Relaxed surfaces of RuLi2O3 (C2/m)

Miller indices refer to the conventional cell with roughly a = 5.1 Å, b = 8.8 Å, c = 5.2 Å, beta = 109.5°. A slab's termination, or an adsorbate's site, needn't be the most stable one. Unless it was free, the lattice is the bulk crystal's, which may come from another functional.

A (001) slab (24 Li, 36 O and 12 Ru atoms, net moment 16 μB), relaxed in r2SCAN with the first 30 atoms held:
72
Lattice="4.9773 0 0 0 8.745 0 0 0 28.9905" pbc="T T F"
Li 2.447 0 12.067
Li 4.935 1.385 12.067
Li 2.447 2.988 12.067
Li 4.935 4.373 12.067
Li 2.447 5.757 12.067
Li 4.935 7.36 12.067
O 3.269 1.495 13.318
O 0.78 2.878 13.318
O 0.78 5.867 13.318
O 3.269 7.25 13.318
O 0.839 0 13.392
O 3.328 4.373 13.392
Li 4.092 0 14.495
Ru 1.603 1.514 14.495
Ru 4.092 2.858 14.495
Li 1.603 4.373 14.495
Ru 4.092 5.887 14.495
Ru 1.603 7.231 14.495
O 2.367 0 15.598
O 4.856 4.373 15.598
O 4.915 1.495 15.673
O 2.426 2.878 15.673
O 2.426 5.867 15.673
O 4.915 7.25 15.673
Li 0.76 0 16.924
Li 3.248 1.385 16.924
Li 0.76 2.988 16.924
Li 3.248 4.373 16.924
Li 0.76 5.757 16.924
Li 3.248 7.36 16.924
Li 1.395 1.104 7.589
Li 4.127 3.041 7.705
Li 4.21 5.781 7.657
O 2.404 2.762 8.225
O 2.503 5.806 8.385
O 4.834 1.516 8.525
O 0.103 4.363 8.583
O 4.833 7.21 8.612
O 2.343 8.725 8.63
Ru 3.096 1.504 9.622
Ru 0.97 2.832 9.626
Ru 0.992 5.899 9.636
Ru 3.109 7.194 9.63
Li 0.59 8.684 9.643
Li 3.424 4.392 9.779
O 3.919 0.001 10.699
O 4.219 2.856 10.696
O 4.231 5.887 10.721
O 1.714 4.367 10.752
O 1.615 1.483 10.914
O 1.599 7.277 10.916
O 4.096 2.925 18.072
O 4.081 5.818 18.075
O 3.993 0.002 18.249
O 1.477 1.503 18.257
O 1.785 4.383 18.299
O 1.464 7.226 18.285
Li 2.239 0.036 19.282
Ru 4.734 1.557 19.335
Li 0.013 4.372 19.316
Ru 4.714 7.187 19.343
Ru 2.582 2.814 19.369
Ru 2.591 5.899 19.367
O 0.86 2.882 20.34
O 3.258 4.373 20.423
O 0.543 8.708 20.415
O 0.88 5.858 20.455
O 3.221 1.466 20.605
O 3.201 7.3 20.665
Li 1.493 4.297 21.292
Li 1.493 7.405 21.286
Li 3.966 0.063 21.405

A (001) slab (12 Li, 18 O and 6 Ru atoms, net moment 12 μB), relaxed in r2SCAN with the first 12 atoms held:
36
Lattice="4.9773 0 0 2.4886 4.3725 0 0 0 27.7395" pbc="T T F"
Li 2.447 0 12.067
Li 4.935 1.385 12.067
Li 2.447 2.988 12.067
O 3.269 1.495 13.318
O 5.757 2.878 13.318
O 0.839 0 13.392
Li 4.092 0 14.495
Ru 1.603 1.514 14.495
Ru 4.092 2.858 14.495
O 2.367 0 15.598
O 4.915 1.495 15.673
O 2.426 2.878 15.673
Li 4.159 0 7.637
Li 1.587 1.389 7.634
Li 4.075 2.984 7.634
O 4.907 1.478 8.304
O 2.418 2.895 8.304
O 2.464 0 8.362
Ru 3.269 1.484 9.637
Ru 5.758 2.888 9.637
Li 0.797 0 9.794
O 4.062 0 10.76
O 1.635 1.478 10.79
O 4.124 2.895 10.79
Li 0.772 0 16.925
Li 3.238 1.383 16.949
Li 5.727 2.99 16.949
O 4.139 0 18.2
O 1.566 1.516 18.199
O 4.055 2.856 18.199
Ru 4.913 1.456 19.369
Ru 2.424 2.917 19.369
Li 2.428 0 19.521
O 0.683 0 20.353
O 3.284 1.53 20.359
O 5.772 2.843 20.359

A (10-1) slab (24 Li, 36 O and 12 Ru atoms, net moment 24 μB), relaxed in r2SCAN with the first 24 atoms held:
72
Lattice="5.8664 0 0 0 8.745 0 0 0 24.7641" pbc="T T F"
O 1.45 0 11.338
O 1.355 2.878 11.331
O 1.355 5.867 11.331
O 4.133 0 11.366
Li 5.725 1.385 11.352
Ru 2.792 1.514 11.352
O 4.228 2.878 11.373
Li 2.792 4.373 11.352
Li 5.725 4.373 11.352
O 4.228 5.867 11.373
Ru 2.792 7.231 11.352
Li 5.725 7.36 11.352
Li 1.254 0 13.412
Li 4.187 0 13.412
O 2.751 1.495 13.391
O 5.624 1.495 13.433
Ru 4.187 2.858 13.412
Li 1.254 2.988 13.412
O 2.845 4.373 13.398
O 5.529 4.373 13.426
Li 1.254 5.757 13.412
Ru 4.187 5.887 13.412
O 2.751 7.25 13.391
O 5.624 7.25 13.433
O 4.486 2.795 7.099
O 4.486 5.95 7.099
O 1.275 0 7.19
Li 2.951 4.373 7.203
Li 5.822 4.373 7.209
O 4.492 0 7.258
Li 2.923 1.43 7.305
Ru 5.808 1.524 7.336
O 1.433 2.904 7.272
O 1.433 5.841 7.272
Ru 5.808 7.221 7.336
Li 2.923 7.315 7.305
Li 1.458 0 9.3
Li 4.235 0 9.318
O 2.834 1.494 9.311
O 5.855 1.481 9.257
Ru 1.411 2.935 9.288
Li 4.324 3.005 9.33
O 2.823 4.373 9.29
O 5.829 4.373 9.262
Li 4.324 5.74 9.33
Ru 1.411 5.81 9.288
O 2.834 7.251 9.311
O 5.855 7.264 9.257
Li 2.655 1.368 15.434
Li 2.744 4.373 15.446
Li 2.655 7.377 15.434
O 1.15 0 15.502
O 4.156 0 15.474
Ru 5.568 1.438 15.476
O 1.124 2.891 15.507
O 4.145 2.879 15.453
Li 5.521 4.373 15.464
O 1.124 5.854 15.507
O 4.145 5.866 15.453
Ru 5.568 7.307 15.476
Ru 1.171 2.849 17.428
Ru 1.171 5.896 17.428
O 5.546 1.468 17.492
Li 4.056 2.942 17.459
O 2.487 4.373 17.506
Li 4.056 5.803 17.459
O 5.546 7.277 17.492
Li 1.157 0 17.555
Li 4.028 0 17.561
O 5.704 4.373 17.575
O 2.493 1.578 17.665
O 2.493 7.168 17.665

A (131) slab (20 Li, 30 O and 10 Ru atoms, net moment 20 μB), relaxed in r2SCAN:
60
Lattice="6.5841 0 0 -2.7713 7.7667 0 0 0 22.8631" pbc="T T F"
O 2.776 1.093 7.245
O 1.606 4.763 7.163
O 2.963 7.535 7.207
O 0.388 2.249 7.307
Li -0.424 4.236 7.292
Li 3.495 5.547 7.279
O -1.089 6.205 7.34
Ru 0.919 0.33 7.4
Li 4.919 1.653 7.379
Ru 2.242 3.039 7.384
O 4.2 3.599 7.367
Li 0.981 6.777 7.355
O 0.977 0.351 9.316
O 2.293 2.983 9.315
O 3.533 5.561 9.342
Ru -1.144 6.189 9.339
Li 2.944 1.015 9.365
O 4.858 1.706 9.4
Li 0.274 2.376 9.449
Ru 4.221 3.641 9.386
O -0.47 4.287 9.37
Li 1.527 4.943 9.439
O 0.779 6.854 9.411
Li 2.731 7.481 9.352
Li 0.912 0.432 11.432
O 2.91 1.066 11.418
Ru 4.806 1.718 11.406
Li 2.148 3.014 11.449
O 4.16 3.651 11.4
Li -0.473 4.316 11.432
Li 3.489 5.618 11.414
O -1.097 6.264 11.364
O 2.727 7.566 11.445
O 0.15 2.368 11.499
O 1.478 4.981 11.464
Ru 0.831 6.914 11.457
Li 4.11 3.689 13.424
Li -1.221 6.255 13.414
O 0.848 0.514 13.548
Li 2.906 1.15 13.511
O 4.858 1.778 13.452
Ru 0.197 2.443 13.524
O 2.105 3.07 13.522
O -0.477 4.345 13.493
Ru 1.416 4.991 13.477
O 3.344 5.648 13.548
O 0.779 6.926 13.463
Li 2.693 7.617 13.498
Ru 0.906 0.535 15.464
Li 4.656 1.855 15.508
O 0.143 2.427 15.523
O 1.437 5.033 15.496
Ru 3.395 5.592 15.48
Li 0.718 6.979 15.484
Li 2.142 3.085 15.584
Li -0.523 4.395 15.571
O -1.335 6.383 15.556
O 2.862 7.539 15.619
O 2.674 1.096 15.656
O 4.031 3.868 15.7

A (111) slab (32 Li, 48 O and 16 Ru atoms, net moment 14 μB), relaxed in r2SCAN:
96
Lattice="8.2463 0 0 -4.0224 9.2233 0 0 0 25.5378" pbc="T T F"
Li 2.301 0.621 7.42
O 2.303 5.169 7.404
O 4.128 0.634 7.48
Li 5.943 0.685 7.513
O 3.99 7.565 7.783
O 2.063 2.342 8.097
O 6.025 2.457 8.139
Ru 2.342 6.888 8.084
O 0.444 7.132 8.169
Ru 4.087 2.497 8.321
Li -2.424 7.022 8.287
Li -0.189 2.504 8.44
O -1.974 8.78 8.947
Ru 2.29 4.041 8.993
Li 6.231 4.164 9.105
O 2.063 8.81 9.069
O 0.255 4.148 9.185
O 4.25 4.248 9.21
Ru 0.055 8.768 9.17
Li 4.15 8.869 9.282
O 2.307 5.948 9.792
Li 0.209 5.982 9.802
O -1.819 6.039 9.912
Li 6.191 1.404 10.038
O 4.058 1.455 9.952
Li 2.028 1.427 10.091
O 0.037 1.487 10.193
Li 4.319 5.936 10.242
Ru -1.71 7.894 10.754
O 6.306 3.229 10.921
O 2.058 3.298 10.873
Li 2.255 7.801 10.884
O 0.237 7.882 10.945
O 4.51 7.899 10.929
Ru 0.031 3.373 11.028
Li 4.248 3.23 11.071
O 2.085 0.427 11.787
O 6.322 0.483 11.828
Ru -1.701 5.005 11.75
Li 2.283 5.122 11.807
O 0.277 5.135 11.865
O 4.508 5.06 11.942
Ru 0.057 0.445 11.972
Li 4.282 0.561 11.962
O -1.707 6.88 12.529
Li 2.244 2.31 12.748
Li 4.542 6.927 12.699
O 0.126 2.316 12.758
Li 6.32 2.343 12.839
Li 0.372 6.961 12.79
O 2.49 6.954 12.78
O 4.322 2.39 13.009
O 6.354 4.21 13.596
Li -1.666 8.709 13.576
Ru 2.558 8.825 13.565
Li 0.333 4.148 13.731
O 2.339 4.135 13.673
O -3.706 8.787 13.71
Ru 4.316 4.265 13.788
O 0.531 8.843 13.751
Ru 2.585 5.897 14.51
Li -1.633 6.04 14.467
O 2.379 1.388 14.593
O 6.352 1.371 14.609
O 4.556 6.041 14.617
Li 0.361 1.469 14.654
O 0.558 5.973 14.665
Ru 4.326 1.376 14.784
Li 6.543 3.334 15.295
O 2.578 7.783 15.345
Li 0.588 7.843 15.447
Li 4.671 7.867 15.5
O 4.435 3.231 15.625
O -1.443 7.815 15.586
O 0.309 3.322 15.746
Li 2.407 3.288 15.736
Li 6.712 0.402 16.256
O -1.635 5.023 16.328
Ru 2.56 0.502 16.368
O 2.361 5.122 16.353
Li 4.631 5.107 16.433
O 0.552 0.461 16.469
Ru 0.326 5.229 16.545
O 4.589 0.49 16.59
Li 2.804 6.766 17.098
Ru -1.471 6.773 17.217
Li 5.039 2.248 17.251
O 2.172 2.138 17.368
O 4.837 6.814 17.399
O 0.552 6.928 17.441
Ru 0.273 2.382 17.454
O 6.872 1.705 17.755
Li -3.328 8.585 18.025
O 0.313 4.101 18.134
O -1.512 8.636 18.057
Li 0.315 8.649 18.118
